Crystal record: TaRh2B4 (Immm)

This crystal was built from TaCo2B4 (Immm; itself a constructed crystal) by replacing Co by Rh.

Method
Our DFT code relaxed the cell in r2SCAN, with our DFT code's soft PAW datasets, plane waves to 500 eV, Gaussian smearing of 0.1 eV. A copy was also relaxed with the hybrid HSE06 (our DFT code) and PBEsol (our DFT code).

Computing times, on virtual CPUs of a shared AMD EPYC server
Method | k-points | One run
r2SCAN (our DFT code) | 13×13×13 | 81 s on 1 CPU
PBEsol (our DFT code) | 13×13×13 | 71 s on 1 CPU
r2SCAN-L (VASP) | 13×13×13 | not given
r2SCAN (our DFT code, second run) | 13×13×13 | 65 s on 1 CPU
HSE06 (our DFT code) | 11×11×11 | 37 s on 8 CPUs
HSE12 (our DFT code) | 11×11×11 | 40 s on 8 CPUs
RPA@r2SCAN (VASP) | n/a | not given
PBEsol+DMFT (w2dynamics) | 12×12×12 | not given
One run is the wall time to compute the 7-atom cell from scratch, at fixed geometry with those k-points, plus any analysis of its bands, orbitals and charges, which differs between methods. The RPA's time for a cell covers about twenty starts of its program, on the primitive cell and several k-meshes, which count as one run. DMFT's k-points and times are for primitive cells, which can have fewer atoms, and one run covers its bands and all the iterations of its loop.

HSE06 tends to make a metal's bands too wide and its moments too large, so a GGA is often nearer to measurement. The density of states is a broadened average over interpolated bands, and can be 20% or more from the value at the Fermi level itself.

Structure
The crystal is orthorhombic (Immm). Its primitive cell in fractional coordinates:
a, b, c = 3.131, 3.275, 6.843 Å; α, β, γ = 103.85°, 103.22°, 90°
B 0.5701 0.5701 0.1401
B 0.4299 0.4299 0.8599
B 0.1456 0.6456 0.2912
B 0.8544 0.3544 0.7088
Rh 0.316 0.816 0.632
Rh 0.684 0.184 0.368
Ta 0 0 0

Stability
At 0 K, PBEsol finds no imaginary vibration at the zone centre, though the machine-learned potential SevenNet-0 finds it unstable, with imaginary vibration at the zone centre (down to 157i cm⁻¹). The RPA's numerical error is about 5 meV per atom in a crystal with a clear gap and 15 in one without, or at times three times that, so it doesn't resolve smaller differences. In RPA@r2SCAN (VASP), at the r2SCAN geometry, this crystal's formation energy from the elements is −0.516 eV/atom.

Properties
Property | Method and value
Formation energy (eV/atom) | r2SCAN gives −0.557, HSE06 gives −0.659, PBEsol gives −0.583
Volume per atom (Å³) | r2SCAN gives 9.46, HSE06 gives 9.36, PBEsol gives 9.36
Bulk modulus (GPa) | r2SCAN gives 315, HSE06 gives 328, PBEsol gives 321
Density of states at E_F (states/eV per atom) | r2SCAN gives 0.20, HSE06 gives 0.17, PBEsol gives 0.21
Shear modulus (GPa) | r2SCAN gives 170, HSE06 gives 183, PBEsol gives 171
Debye temperature from elasticity (K) | r2SCAN gives 622, HSE06 gives 644, PBEsol gives 623

It has no band gap in r2SCAN, and the states at the Fermi level are mainly Rh d and Ta d. It has none in HSE06 or HSE12 either. BLYP in the program VASP disagrees on the formation energy, giving −0.354 eV/atom. Dynamical mean-field theory (PBEsol+DMFT in w2dynamics; U = 4.5 eV and J = 0.67 eV on Rh d) describes the paramagnet at 600 K. Such results depend on U and J. The paramagnet is a Fermi liquid. It has a mass enhancement of 1.1 and no large unscreened d moment.